Relaxed structures from a DFT study of an O vacancy near the interface of amorphous Al2O3 on amorphous SiO2

They can include metastable forms and reference structures, such as a clean host or a free molecule. Learned potentials proposed many of the starting structures, and made any amorphous part.

A periodic cell (Al52O147Si35, charge +2), relaxed in r2SCAN:
234
Lattice="11 0 0 0 11 0 0 0 24.3453" pbc="T T T"
Al 2.386 8.408 0.039
Al 5.348 1.009 0.132
Al 2.499 2.924 0.133
O 2.867 6.349 0.189
Si 7.122 7.43 0.232
O 1.044 1.965 0.346
O 4.19 8.715 0.342
Si 8.889 5.161 0.406
O 4.08 2.183 0.501
Al 5.986 4.836 0.582
O 2.37 10.294 0.583
Al 0.868 0.224 0.728
Al 10.511 2.818 0.827
O 9.444 1.533 1.148
O 7.64 4.357 1.133
O 6.065 6.562 1.169
Al 9.838 7.763 1.225
O 8.085 8.325 1.232
O 9.533 6.042 1.645
Al 3.824 10.014 1.603
O 5.126 0.195 1.73
O 1.864 8.001 1.69
O 2.632 3.726 1.753
Al 2.379 6.317 1.929
O 5.427 4.14 2.084
Al 4.167 2.972 2.173
O 10.906 3.55 2.387
Al 8.496 1.276 2.535
O 0.601 10.87 2.476
O 10.506 8.541 2.587
Al 7.4 9.107 2.81
O 7.483 10.849 2.767
Al 5.437 6.79 2.91
O 5.788 8.483 2.948
Al 1.245 9.201 2.854
Al 7.128 4.121 2.993
Al 10.314 5.154 2.99
O 1.18 5.544 2.953
O 7.077 2.284 3.083
Al 5.923 0.871 3.247
Al 1.508 3.691 3.178
O 3.691 6.438 3.173
O 3.052 9.885 3.173
O 4.411 1.998 3.616
O 8.758 4.369 3.706
Al 0.302 0.886 3.886
O 9.584 1.371 3.94
O 1.647 1.999 3.871
O 6.393 5.64 3.93
O 8.373 8.4 4.074
O 10.143 6.284 4.32
Al 10.183 8.013 4.313
O 2.761 4.065 4.418
O 0.964 8.568 4.498
Al 3.859 10.304 4.667
O 5.541 10.86 4.689
Al 3.044 5.747 4.756
Al 3.151 2.341 4.955
Al 9.111 5.213 5.341
Al 9.389 2.401 5.367
O 10.874 3.307 5.42
O 0.219 10.909 5.429
O 2.983 0.548 5.594
O 3.57 8.829 5.62
O 4.425 5.679 5.799
Al 6.229 5.956 5.761
Al 7.865 8.244 5.777
Al 1.884 8.329 5.925
O 8.388 3.67 6.092
O 8.012 6.422 6.054
O 2.002 6.593 6.086
O 6.094 7.749 6.141
O 7.954 10.063 6.095
Al 6.493 0.069 6.227
O 9.817 8.375 6.178
Al 9.674 10.434 6.407
Al 1.57 0.151 6.546
O 9.466 1.255 6.711
O 6.544 1.699 6.651
O 3.543 2.969 6.667
O 10.281 5.496 6.721
Al 4.744 8.561 6.889
Al 10.927 3.937 7.026
O 6.136 4.632 7.063
Al 7.131 3.189 7.196
Al 4.371 4.552 7.25
O 1.671 9.51 7.309
O 5.638 10.014 7.298
O 1.518 4.248 7.633
Al 9.789 6.94 7.566
O 1.234 1.44 7.693
Al 1.815 5.959 7.79
Al 2.482 2.818 8.129
O 10.082 10.491 8.168
Al 10.448 1.318 8.271
O 3.53 5.889 8.285
O 10.13 3.116 8.431
O 0.44 7.005 8.412
O 8.744 8.091 8.549
O 4.013 8.757 8.536
O 8.773 5.658 8.863
Al 2.414 9.358 8.939
O 7.377 3.262 9.024
O 4.302 3.661 8.982
Al 5.739 9.618 9.027
Al 8.937 9.688 9.228
O 7.343 10.401 9.442
Al 8.989 4.011 9.456
Al 7.766 6.955 9.476
O 6.254 7.929 9.684
O 5.074 0.128 9.765
O 1.965 2.767 9.827
Al 5.848 3.644 9.884
O 2.422 10.854 9.876
Al 3.763 5.362 10.029
O 1.715 5.493 10.107
O 10.76 1.041 10.165
Al 0.613 6.907 10.185
O 1.841 8.232 10.254
O 5.644 5.306 10.405
Al 1.547 1.25 10.57
Al 6.643 0.617 10.656
O 9.607 9.802 10.827
O 9.635 3.945 11.101
O 3.967 6.886 11.072
Al 3.946 10.807 11.063
Si 9.662 0.332 11.237
O 8.252 1.08 11.241
O 6.021 2.474 11.249
Al 1.585 4.02 11.153
O 7.748 6.643 11.219
Al 5.832 6.962 11.229
O 10.284 7.158 11.237
O 3.366 4.218 11.594
Si 2.871 7.982 11.558
O 3.58 9.338 11.881
O 2.952 0.989 11.979
O 1.031 2.414 11.983
O 5.592 10.972 12.043
Si 9.02 6.984 12.215
O 0.939 4.912 12.559
O 10.356 0.551 12.729
Si 9.298 4.141 12.673
O 1.899 7.408 12.701
Si 6.397 2.933 12.815
O 5.918 7.724 12.81
O 7.822 3.581 12.934
Si 0.05 1.928 13.111
Si 3.78 4.234 13.175
O 9.284 5.676 13.159
O 8.49 8.205 13.165
O 5.375 4.115 13.275
Si 3.072 1.331 13.533
Si 1.607 6.014 13.499
Si 5.697 0.155 13.64
O 10.186 3.112 13.697
O 6.294 1.655 13.82
Si 6.979 8.368 13.821
O 3.21 2.86 13.892
O 3.09 5.454 13.965
O 4.109 0.315 14.233
O 1.371 1.092 14.235
O 6.578 9.948 14.201
O 0.654 6.376 14.733
O 7.032 7.683 15.279
Si 1.145 0.55 15.763
O 0.239 10.35 16.066
Si 10.979 6.486 16.175
O 9.794 5.419 16.444
O 10.35 7.985 16.377
O 1.905 1.408 16.775
Si 6.865 7.827 16.871
O 1.14 6.291 17.267
O 5.408 7.256 17.26
Si 10.645 9.268 17.273
O 7.083 9.416 17.299
O 8.155 1.195 17.579
O 1.71 3.758 17.645
O 7.833 6.752 17.589
Si 8.849 5.52 17.779
O 3.192 8.278 17.874
O 8.195 4.019 17.961
O 9.442 10.011 17.974
Si 7.937 10.604 18.061
Si 1.91 2.286 18.204
Si 1.858 5.259 18.262
O 3.42 5.667 18.275
Si 4.221 7.088 18.303
O 0.742 9.028 18.383
Si 8.004 2.523 18.593
O 3.334 2.022 18.882
O 9.784 6.066 18.99
Si 2.241 8.993 18.955
O 0.755 1.665 19.145
O 2.688 10.523 19.092
O 6.514 2.274 19.209
O 7.304 10.772 19.547
O 1.114 5.2 19.699
O 9.061 2.406 19.836
O 4.696 7.278 19.847
Si 3.354 0.741 19.907
O 4.852 0.373 20.222
Si 6.349 0.953 20.161
Si 10.676 5.708 20.304
O 2.333 8.16 20.327
Si 0.775 1.345 20.781
O 2.354 1.106 21.142
O 9.703 4.673 21.061
Si 3.651 7.543 21.074
O 10.865 0.108 21.217
Si 9.604 3.098 21.222
O 0.029 6.787 21.409
O 0.136 2.623 21.507
O 6.645 1.375 21.653
O 3.349 6.211 21.91
O 4.298 8.662 22.03
O 9.939 8.933 22.088
O 8.655 2.734 22.463
Si 10.068 10.474 22.512
Si 0.036 7.855 22.614
O 8.606 0.121 22.727
Si 7.725 1.464 22.843
O 1.545 8.358 22.896
O 2.49 4.071 23.225
Si 3.42 5.374 23.297
Si 5.053 9.169 23.339
O 5.123 10.743 23.349
O 6.462 8.377 23.486
O 4.955 4.93 23.59
O 8.006 6.246 23.869
O 10.851 10.538 23.898
O 10.516 7.372 24.062
O 6.889 1.718 24.193
O 10 4.188 24.204

A periodic cell (Al52O147Si35, charge +2), relaxed in HSE06:
234
Lattice="11 0 0 0 11 0 0 0 24.3453" pbc="T T T"
Al 5.351 1.079 0.018
Al 2.344 8.543 0.045
Al 2.454 2.941 0.124
O 2.872 6.402 0.212
Si 7.086 7.499 0.248
O 0.971 1.996 0.329
O 4.139 8.851 0.278
O 4.059 2.216 0.443
Si 8.855 5.252 0.425
Al 5.956 4.899 0.584
O 2.307 10.403 0.589
Al 0.775 0.281 0.809
Al 10.457 2.885 0.836
O 7.607 4.433 1.133
O 9.402 1.595 1.185
O 6.027 6.622 1.171
Al 9.821 7.867 1.207
O 8.057 8.395 1.233
O 5.136 0.279 1.649
O 9.508 6.14 1.646
Al 3.788 10.139 1.57
O 1.842 8.095 1.683
O 2.6 3.691 1.751
Al 2.355 6.417 1.921
Al 4.149 2.972 2.137
O 5.394 4.16 2.059
O 10.879 3.613 2.393
Al 8.468 1.324 2.574
O 10.489 8.593 2.597
O 0.573 10.943 2.552
Al 7.377 9.157 2.82
O 7.449 10.899 2.779
O 1.171 5.6 2.921
Al 5.4 6.847 2.911
O 5.774 8.527 2.943
Al 1.216 9.271 2.876
Al 7.084 4.169 2.984
Al 10.287 5.222 2.971
O 7.038 2.33 3.069
O 3.04 9.967 3.147
Al 5.885 0.911 3.23
Al 1.493 3.746 3.162
O 3.654 6.515 3.17
O 4.361 2.021 3.601
O 8.714 4.451 3.673
O 1.603 2.074 3.9
O 6.31 5.666 3.926
Al 0.264 0.964 3.957
O 9.535 1.406 3.982
O 8.35 8.442 4.075
O 10.135 6.318 4.324
Al 10.154 8.049 4.316
O 2.731 4.134 4.414
O 0.926 8.64 4.514
Al 2.987 5.822 4.735
Al 3.802 10.37 4.666
O 5.492 10.882 4.659
Al 3.097 2.403 4.968
Al 9.065 5.242 5.317
Al 9.323 2.405 5.425
O 10.816 3.283 5.467
O 0.181 10.967 5.481
O 2.928 0.603 5.603
O 3.497 8.888 5.606
Al 6.154 5.997 5.749
O 4.332 5.791 5.825
Al 7.83 8.261 5.774
O 7.947 6.441 6.011
Al 1.82 8.408 5.96
O 8.302 3.7 6.054
O 1.927 6.66 6.072
O 6.047 7.788 6.146
O 7.902 10.072 6.107
Al 6.434 0.068 6.208
O 9.782 8.39 6.175
Al 9.624 10.457 6.423
Al 1.534 0.213 6.594
O 6.47 1.712 6.556
O 3.435 3.031 6.688
O 10.241 5.508 6.702
O 9.379 1.261 6.752
Al 4.67 8.59 6.863
Al 10.872 3.945 7.049
O 6.011 4.645 7.007
Al 7.007 3.209 7.111
Al 4.252 4.607 7.24
O 5.536 10.052 7.282
O 1.64 9.576 7.369
Al 9.731 6.934 7.572
O 1.434 4.276 7.712
Al 1.735 5.989 7.731
O 1.193 1.481 7.753
Al 2.424 2.866 8.24
O 10.039 10.501 8.167
Al 10.392 1.335 8.303
O 3.411 5.892 8.325
O 10.03 3.133 8.41
O 0.39 6.971 8.449
O 8.689 8.116 8.505
O 3.93 8.775 8.518
O 8.64 5.7 8.733
O 7.226 3.293 8.921
O 4.146 3.651 9.002
Al 2.368 9.426 9.027
Al 5.625 9.583 9.008
Al 8.864 9.706 9.188
Al 8.821 4.05 9.315
Al 7.69 7 9.409
O 7.242 10.352 9.357
O 6.15 7.886 9.632
O 4.975 0.038 9.826
Al 5.729 3.613 9.84
O 1.852 2.757 9.954
O 10.682 1.042 10.149
Al 3.624 5.351 10.085
O 2.332 10.872 10.09
Al 0.611 6.887 10.216
O 1.667 5.452 10.289
O 1.819 8.23 10.299
O 5.522 5.242 10.444
Al 6.593 0.529 10.583
Al 1.391 1.265 10.729
O 9.479 9.805 10.794
O 9.314 4.068 10.963
O 8.184 1.119 11.056
O 5.944 2.341 11.11
O 7.711 6.7 11.142
O 3.921 6.883 11.085
Si 9.573 0.337 11.207
Al 5.78 6.922 11.198
O 10.269 7.164 11.228
Al 3.915 10.814 11.203
Al 1.494 3.944 11.317
Si 2.846 7.979 11.608
O 3.299 4.141 11.727
O 3.552 9.322 11.971
O 5.724 10.832 12.061
O 3.233 1.125 12.167
O 0.863 2.312 12.175
Si 8.983 6.995 12.158
Si 8.906 4.212 12.499
O 10.183 0.514 12.688
Si 6.388 2.697 12.656
O 7.287 3.986 12.709
O 1.011 4.815 12.791
O 1.91 7.354 12.751
O 5.905 7.628 12.807
O 9.171 5.68 13.087
O 8.473 8.156 13.176
Si 10.705 1.923 13.294
Si 3.449 4.047 13.33
O 4.892 3.048 13.383
O 9.612 3.083 13.381
Si 6.027 0.071 13.624
O 6.881 1.472 13.589
Si 3.743 1.643 13.585
Si 1.664 6.008 13.615
Si 6.975 8.228 13.825
O 2.744 2.779 14.144
O 3.177 5.428 14.08
O 6.703 9.796 14.281
O 4.604 0.536 14.356
O 0.027 1.607 14.827
O 0.763 6.41 14.855
O 6.94 7.444 15.253
Si 10.872 1.066 16.322
Si 0.091 6.455 16.291
O 10.516 10.489 16.346
O 9.931 5.357 16.524
O 10.44 7.919 16.507
Si 6.691 7.276 16.808
O 1.377 1.216 16.879
O 5.261 6.683 17.172
O 9.762 1.804 17.271
O 1.214 6.21 17.4
Si 10.624 9.252 17.356
O 7.754 6.363 17.545
O 6.83 8.757 17.587
O 1.519 3.624 17.786
Si 8.993 5.404 17.846
O 3.238 8.084 17.838
Si 1.781 2.087 18.157
O 8.466 3.919 18.152
Si 4.154 6.83 18.326
O 0.893 9.232 18.317
Si 1.803 5.089 18.386
O 9.329 9.403 18.383
Si 8.831 2.384 18.473
O 3.372 5.424 18.469
O 7.453 1.496 18.617
O 3.313 1.905 18.607
Si 7.797 9.449 18.594
Si 2.372 8.96 18.887
O 9.773 6.134 19.073
O 3.094 10.358 19.15
O 0.889 1.458 19.358
Si 3.57 0.769 19.738
O 1.068 5.142 19.814
O 4.726 7.174 19.816
O 7.242 10.244 19.812
O 5.148 0.731 19.876
Si 6.722 0.83 19.919
O 9.489 2.319 19.939
O 2.363 8.101 20.261
Si 10.667 5.719 20.376
Si 1.09 1.365 20.968
Si 3.679 7.527 21.037
O 2.707 1.117 21.096
O 9.752 4.638 21.132
O 7.056 1.526 21.291
Si 9.933 3.071 21.318
O 0.009 6.82 21.447
O 0.504 2.743 21.582
O 0.18 0.249 21.67
O 3.347 6.248 21.933
O 4.352 8.679 21.942
O 10.026 9.025 22.038
O 9.012 2.59 22.538
Si 0.052 7.909 22.618
O 8.618 0.064 22.719
Si 7.852 1.48 22.707
Si 10.129 10.496 22.669
O 1.554 8.419 22.89
O 5.134 10.809 23.227
O 2.467 4.13 23.261
Si 3.406 5.422 23.323
Si 5.033 9.235 23.274
O 6.43 8.442 23.499
O 4.943 4.975 23.586
O 6.851 1.803 23.915
O 7.972 6.323 23.878
O 10.494 7.441 24.05
O 9.964 4.275 24.238
O 10.691 10.4 24.165

A periodic cell (Al52O147Si35, charge +1, net moment 1 μB), relaxed in HSE06:
234
Lattice="11 0 0 0 11 0 0 0 24.3453" pbc="T T T"
Al 5.346 1.061 0.036
Al 2.453 2.929 0.144
Al 2.353 8.507 0.059
O 2.872 6.388 0.228
O 0.974 1.977 0.341
Si 7.085 7.48 0.269
O 4.148 8.821 0.292
Si 8.855 5.231 0.439
O 4.054 2.198 0.461
Al 5.957 4.883 0.601
O 2.326 10.377 0.596
Al 0.801 0.258 0.82
Al 10.456 2.864 0.852
O 7.606 4.414 1.145
O 9.382 1.588 1.186
O 6.024 6.605 1.19
Al 9.819 7.851 1.228
O 8.054 8.376 1.252
Al 3.8 10.107 1.59
O 5.14 0.257 1.661
O 9.514 6.122 1.652
O 1.844 8.072 1.697
O 2.596 3.677 1.768
Al 2.357 6.393 1.949
O 5.392 4.14 2.07
Al 4.144 2.959 2.158
O 10.877 3.585 2.405
Al 8.47 1.309 2.59
O 10.492 8.577 2.615
O 0.588 10.918 2.557
Al 7.375 9.139 2.846
O 7.454 10.881 2.788
O 1.158 5.574 2.916
Al 5.398 6.828 2.941
O 5.768 8.512 2.95
Al 1.224 9.244 2.899
Al 7.086 4.153 3.005
Al 10.285 5.197 2.985
O 7.039 2.313 3.081
Al 5.887 0.897 3.245
Al 1.486 3.726 3.187
O 3.651 6.491 3.2
O 3.05 9.938 3.163
O 4.366 2.003 3.61
O 8.715 4.439 3.675
O 1.606 2.051 3.914
O 6.314 5.643 3.936
Al 0.273 0.933 3.967
O 9.548 1.391 3.987
O 8.35 8.411 4.087
O 10.145 6.293 4.337
Al 10.159 8.023 4.34
O 2.734 4.113 4.422
O 0.944 8.587 4.523
Al 3.822 10.33 4.688
O 5.506 10.872 4.672
Al 3.002 5.79 4.79
Al 3.104 2.376 4.988
Al 9.088 5.208 5.34
Al 9.343 2.384 5.441
O 10.809 3.313 5.439
O 0.193 10.928 5.473
O 2.938 0.567 5.601
O 3.517 8.838 5.606
O 4.363 5.745 5.844
Al 6.178 5.96 5.775
Al 7.846 8.237 5.799
O 7.963 6.41 6.017
Al 1.837 8.358 5.974
O 8.305 3.67 6.05
O 1.95 6.617 6.123
O 7.92 10.057 6.109
Al 6.454 0.054 6.229
O 6.064 7.753 6.151
O 9.789 8.372 6.181
Al 9.641 10.437 6.448
Al 1.545 0.178 6.596
O 6.51 1.69 6.612
O 3.456 2.994 6.686
O 10.242 5.485 6.729
O 9.426 1.24 6.757
Al 4.684 8.545 6.877
Al 10.909 3.929 7.046
O 6.041 4.614 7.034
Al 7.054 3.19 7.167
Al 4.278 4.565 7.277
O 1.639 9.537 7.347
O 5.544 10.017 7.261
Al 9.743 6.911 7.611
O 1.206 1.469 7.722
O 1.473 4.246 7.7
Al 1.764 5.959 7.827
O 10.052 10.485 8.191
Al 10.44 1.316 8.34
Al 2.449 2.829 8.262
O 3.458 5.866 8.344
O 10.052 3.112 8.39
O 0.388 6.969 8.46
O 8.684 8.12 8.504
O 3.934 8.753 8.507
O 8.662 5.701 8.768
O 7.29 3.311 8.975
O 4.178 3.608 8.982
Al 2.368 9.393 9.005
Al 5.633 9.602 9.001
Al 8.854 9.71 9.214
O 7.239 10.377 9.346
Al 8.913 4.053 9.362
Al 7.682 7.001 9.414
O 6.149 7.903 9.614
O 4.974 0.09 9.745
Al 5.752 3.633 9.851
O 1.838 2.733 9.954
O 2.345 10.859 9.971
Al 3.627 5.327 10.124
O 10.739 1.032 10.186
O 1.664 5.457 10.204
Al 0.592 6.884 10.239
O 1.813 8.216 10.284
O 5.53 5.275 10.404
Al 6.574 0.61 10.553
Al 1.491 1.236 10.811
O 9.446 9.846 10.824
O 9.709 4.146 10.915
O 8.193 1.19 10.964
O 5.838 2.382 11.124
O 7.697 6.734 11.147
O 3.916 6.874 11.092
Al 3.92 10.826 11.123
Si 9.562 0.389 11.2
Al 5.767 6.948 11.191
O 10.238 7.24 11.212
Al 1.444 3.953 11.289
Si 2.844 7.981 11.592
O 3.259 4.154 11.671
O 3.572 9.325 11.893
O 5.686 10.895 11.982
O 2.991 1.009 12.056
O 0.858 2.332 12.226
Si 8.963 7.056 12.161
O 7.542 3.902 12.276
Si 9.108 4.263 12.411
Si 6.354 2.916 12.623
O 10.092 0.58 12.712
O 0.864 4.915 12.654
O 1.9 7.372 12.734
O 5.888 7.731 12.765
O 9.171 5.732 13.065
O 8.45 8.216 13.178
Si 10.69 1.953 13.318
O 5.268 3.887 13.322
Si 3.671 4.059 13.256
O 9.683 3.182 13.436
Si 1.632 5.98 13.542
Si 5.896 0.197 13.552
O 6.672 1.641 13.581
Si 3.052 1.159 13.71
Si 6.936 8.369 13.78
O 3.062 2.753 14.01
O 3.086 5.371 14.004
O 4.431 0.438 14.219
O 6.685 9.947 14.187
O 0.74 6.396 14.804
O 10.984 1.614 14.859
O 6.864 7.604 15.23
Si 0.104 6.452 16.242
Si 10.84 1.068 16.343
O 10.491 10.49 16.383
O 9.958 5.346 16.523
O 10.447 7.914 16.487
Si 6.665 7.323 16.767
O 1.344 1.22 16.905
O 5.26 6.692 17.179
O 9.728 1.809 17.293
O 1.233 6.228 17.358
O 7.764 6.394 17.433
Si 10.615 9.232 17.359
O 6.794 8.767 17.625
O 1.522 3.641 17.783
Si 8.98 5.435 17.807
O 3.25 8.109 17.863
O 8.446 3.957 18.147
Si 1.769 2.105 18.161
Si 4.158 6.842 18.331
O 0.878 9.208 18.333
Si 1.792 5.114 18.363
O 9.319 9.359 18.392
Si 8.795 2.419 18.473
O 3.36 5.445 18.487
O 7.407 1.55 18.63
O 3.299 1.908 18.613
Si 7.79 9.451 18.602
Si 2.358 8.959 18.909
O 9.724 6.177 19.057
O 3.043 10.37 19.2
O 0.875 1.504 19.376
Si 3.547 0.783 19.754
O 1.027 5.182 19.778
O 4.73 7.17 19.829
O 7.26 10.281 19.808
O 5.126 0.718 19.888
Si 6.7 0.851 19.92
O 9.457 2.348 19.941
O 2.362 8.089 20.277
Si 10.63 5.756 20.351
Si 1.076 1.41 20.983
Si 3.68 7.513 21.047
O 2.696 1.166 21.113
O 9.723 4.672 21.115
O 7.024 1.529 21.304
Si 9.899 3.107 21.314
O 10.979 6.844 21.436
O 0.467 2.779 21.596
O 0.184 0.28 21.683
O 3.348 6.234 21.947
O 4.353 8.661 21.959
O 10.033 9.053 22.041
O 8.965 2.635 22.528
Si 0.038 7.918 22.623
O 8.628 0.097 22.724
Si 7.835 1.499 22.711
Si 10.135 10.52 22.678
O 1.549 8.398 22.909
O 5.138 10.788 23.244
O 2.471 4.115 23.278
Si 3.408 5.409 23.339
Si 5.038 9.214 23.291
O 6.436 8.421 23.513
O 4.945 4.965 23.6
O 6.833 1.803 23.923
O 7.967 6.303 23.894
O 10.467 7.453 24.05
O 10.699 10.41 24.17
O 9.967 4.257 24.251

A periodic cell (Al52O147Si35), relaxed in HSE06:
234
Lattice="11 0 0 0 11 0 0 0 24.3453" pbc="T T T"
Al 5.382 1.017 0.116
Al 2.506 2.91 0.147
Al 2.387 8.429 0.067
O 2.879 6.344 0.223
Si 7.114 7.419 0.267
O 1.046 1.957 0.376
Si 8.876 5.146 0.422
O 4.188 8.723 0.371
O 4.095 2.173 0.502
Al 5.976 4.832 0.598
O 2.378 10.304 0.617
Al 0.872 0.221 0.772
Al 10.508 2.799 0.857
O 9.457 1.51 1.204
O 7.624 4.355 1.151
O 6.053 6.551 1.196
Al 9.839 7.76 1.238
O 8.08 8.305 1.267
O 9.551 6.031 1.638
Al 3.835 10.034 1.619
O 5.144 0.213 1.733
O 1.858 8.002 1.708
O 2.635 3.678 1.779
Al 2.38 6.324 1.95
O 5.422 4.111 2.087
Al 4.17 2.937 2.186
O 10.91 3.541 2.404
O 0.612 10.855 2.519
Al 8.498 1.258 2.579
O 10.509 8.519 2.613
Al 7.401 9.089 2.849
O 7.482 10.832 2.8
O 1.183 5.528 2.947
Al 5.423 6.774 2.937
Al 1.249 9.185 2.891
Al 7.116 4.109 3.003
Al 10.311 5.141 2.994
O 5.795 8.458 2.973
O 7.073 2.268 3.093
Al 1.51 3.679 3.196
O 3.676 6.433 3.203
O 3.068 9.873 3.187
Al 5.916 0.859 3.273
O 4.402 1.985 3.642
O 8.745 4.383 3.685
Al 0.303 0.869 3.931
O 1.636 1.992 3.904
O 6.353 5.605 3.938
O 9.584 1.349 3.978
O 8.377 8.382 4.101
O 10.155 6.256 4.33
Al 10.184 7.985 4.344
O 2.745 4.061 4.445
O 0.969 8.539 4.529
Al 3.848 10.277 4.701
O 5.53 10.831 4.696
Al 3.018 5.743 4.795
Al 3.133 2.328 4.994
Al 9.113 5.177 5.345
Al 9.39 2.363 5.417
O 10.848 3.31 5.418
O 0.22 10.882 5.458
O 2.965 0.522 5.605
O 3.546 8.796 5.635
O 4.397 5.686 5.828
Al 6.206 5.926 5.771
Al 7.872 8.203 5.811
O 7.986 6.377 6.014
Al 1.861 8.311 5.987
O 8.348 3.634 6.054
O 1.985 6.573 6.143
O 7.948 10.025 6.119
Al 6.481 0.018 6.245
O 6.088 7.716 6.174
O 9.817 8.336 6.19
Al 9.667 10.413 6.445
Al 1.565 0.134 6.588
O 6.543 1.655 6.621
O 9.472 1.221 6.739
O 3.507 2.94 6.694
O 10.27 5.464 6.731
Al 4.717 8.514 6.908
Al 10.954 3.914 7.031
O 6.085 4.578 7.03
Al 7.097 3.154 7.164
Al 4.323 4.526 7.271
O 5.579 9.987 7.288
O 1.664 9.503 7.359
Al 9.781 6.893 7.619
O 1.235 1.434 7.704
O 1.525 4.208 7.683
Al 1.819 5.919 7.871
Al 2.489 2.78 8.246
O 10.067 10.469 8.19
Al 10.473 1.297 8.331
O 3.531 5.847 8.33
O 10.099 3.097 8.378
O 0.427 6.946 8.457
O 8.712 8.104 8.511
O 3.965 8.735 8.53
O 8.692 5.683 8.761
O 7.343 3.275 8.968
O 4.238 3.596 8.982
Al 2.402 9.375 9.022
Al 5.653 9.592 9.035
Al 8.877 9.697 9.229
Al 8.956 4.036 9.353
Al 7.708 6.979 9.414
O 7.262 10.372 9.376
O 6.183 7.894 9.634
O 4.986 0.084 9.771
Al 5.816 3.62 9.846
O 1.916 2.677 9.937
O 2.372 10.84 9.99
Al 3.709 5.29 10.108
O 1.724 5.425 10.125
O 10.76 1.025 10.174
Al 0.643 6.851 10.234
O 1.868 8.175 10.286
O 5.608 5.263 10.389
Al 6.59 0.612 10.578
Al 1.506 1.206 10.828
O 9.491 9.844 10.828
O 9.727 4.116 10.91
O 8.213 1.169 11.011
O 5.875 2.394 11.134
O 7.748 6.712 11.142
O 3.974 6.81 11.11
Si 9.596 0.386 11.213
Al 1.496 3.936 11.243
Al 5.829 6.935 11.225
O 10.284 7.222 11.18
Al 3.934 10.809 11.169
Si 2.908 7.93 11.588
O 3.294 4.128 11.655
O 3.685 9.251 11.842
O 5.672 10.946 12.004
Si 9.021 7.043 12.147
O 2.875 0.806 12.209
O 0.894 2.381 12.153
O 7.586 3.897 12.3
Si 9.154 4.249 12.419
Si 6.374 2.944 12.639
O 0.875 4.95 12.55
O 10.185 0.598 12.703
O 1.964 7.357 12.742
O 5.984 7.732 12.786
O 9.224 5.723 13.052
O 8.546 8.23 13.132
Si 3.687 4.021 13.249
Si 10.783 1.986 13.294
O 5.292 3.943 13.303
O 9.741 3.176 13.452
Si 1.614 5.962 13.527
Si 5.946 0.21 13.573
O 6.66 1.68 13.61
Si 7.05 8.394 13.786
Si 3.083 1.044 13.851
O 3.159 2.667 13.965
O 3.034 5.291 14.011
O 6.827 9.995 14.108
O 4.49 0.341 14.279
O 0.667 6.383 14.732
O 0.277 1.659 14.78
O 7.026 7.719 15.252
Si 1.371 0.666 15.444
O 0.674 10.297 15.955
Si 0.02 6.566 16.174
O 10.44 8.067 16.346
O 9.821 5.513 16.445
O 1.955 1.378 16.755
Si 6.912 7.912 16.843
Si 10.865 9.438 17.079
O 7.199 9.492 17.222
O 1.185 6.319 17.252
O 5.453 7.389 17.299
O 8.167 1.317 17.476
O 7.853 6.827 17.577
O 1.768 3.783 17.664
O 9.6 10.22 17.689
Si 8.875 5.604 17.761
O 8.203 4.114 17.944
O 3.221 8.347 17.919
Si 8.083 10.703 17.91
Si 1.96 2.253 18.088
Si 1.909 5.282 18.231
O 3.468 5.727 18.246
Si 4.249 7.156 18.309
O 0.746 9.081 18.378
Si 8.05 2.598 18.524
O 3.392 2.039 18.814
O 9.793 6.127 18.994
Si 2.223 9.038 18.973
O 0.847 1.716 19.16
O 6.59 2.331 19.203
O 2.684 10.541 19.227
O 7.451 10.834 19.417
O 9.134 2.463 19.747
O 1.162 5.289 19.677
Si 3.426 0.806 19.865
O 4.704 7.287 19.874
O 4.936 0.381 20.088
Si 6.437 0.946 20.053
Si 10.718 5.761 20.27
O 2.328 8.163 20.337
Si 0.896 1.404 20.767
O 9.78 4.697 21.029
O 2.489 1.252 21.141
Si 9.639 3.126 21.149
Si 3.638 7.547 21.074
O 0.082 0.116 21.279
O 0.024 6.817 21.418
O 0.136 2.612 21.515
O 6.694 1.255 21.587
O 3.347 6.22 21.937
O 4.29 8.642 22.066
O 9.981 8.994 22.081
O 8.6 2.816 22.341
Si 10.183 10.525 22.509
Si 0.031 7.879 22.616
O 8.755 0.241 22.698
Si 7.758 1.498 22.754
O 1.54 8.348 22.941
O 2.49 4.079 23.266
Si 3.419 5.382 23.315
Si 5.047 9.16 23.358
O 5.122 10.729 23.375
O 6.457 8.372 23.529
O 4.952 4.932 23.606
O 7.986 6.233 23.897
O 10.877 10.515 23.948
O 6.907 1.728 24.106
O 10.469 7.401 24.053
O 9.962 4.146 24.229
